Relaxed structures from a DFT study of gaseous CuCl(N2); name: chloro(dinitrogen)copper

They can include metastable forms and fragments. An ion may have rearranged or come apart. Learned potentials proposed many of the starting structures.

The neutral form of CuCl(N2) (1 Cl, 1 Cu and 2 N atoms, singlet), relaxed in ωB97X-D3(BJ):
4
pbc="F F F"
Cu -0.546 0.197 0.367
Cl -2.191 0.806 1.483
N 0.936 -0.344 -0.633
N 1.802 -0.659 -1.217

The cation of CuCl(N2) (1 Cl, 1 Cu and 2 N atoms, charge +1, doublet), relaxed in ωB97X-D3(BJ):
4
pbc="F F F"
Cu -0.57 0.325 0.365
Cl -2.209 0.774 1.557
N 0.966 -0.36 -0.677
N 1.813 -0.739 -1.246

The anion of CuCl(N2) (1 Cl, 1 Cu and 2 N atoms, charge -1, doublet), relaxed in ωB97X-D3(BJ):
4
pbc="F F F"
Cu -0.517 0.2 0.328
Cl -2.29 0.998 1.244
N 1.054 -0.638 -0.319
N 1.753 -0.561 -1.253
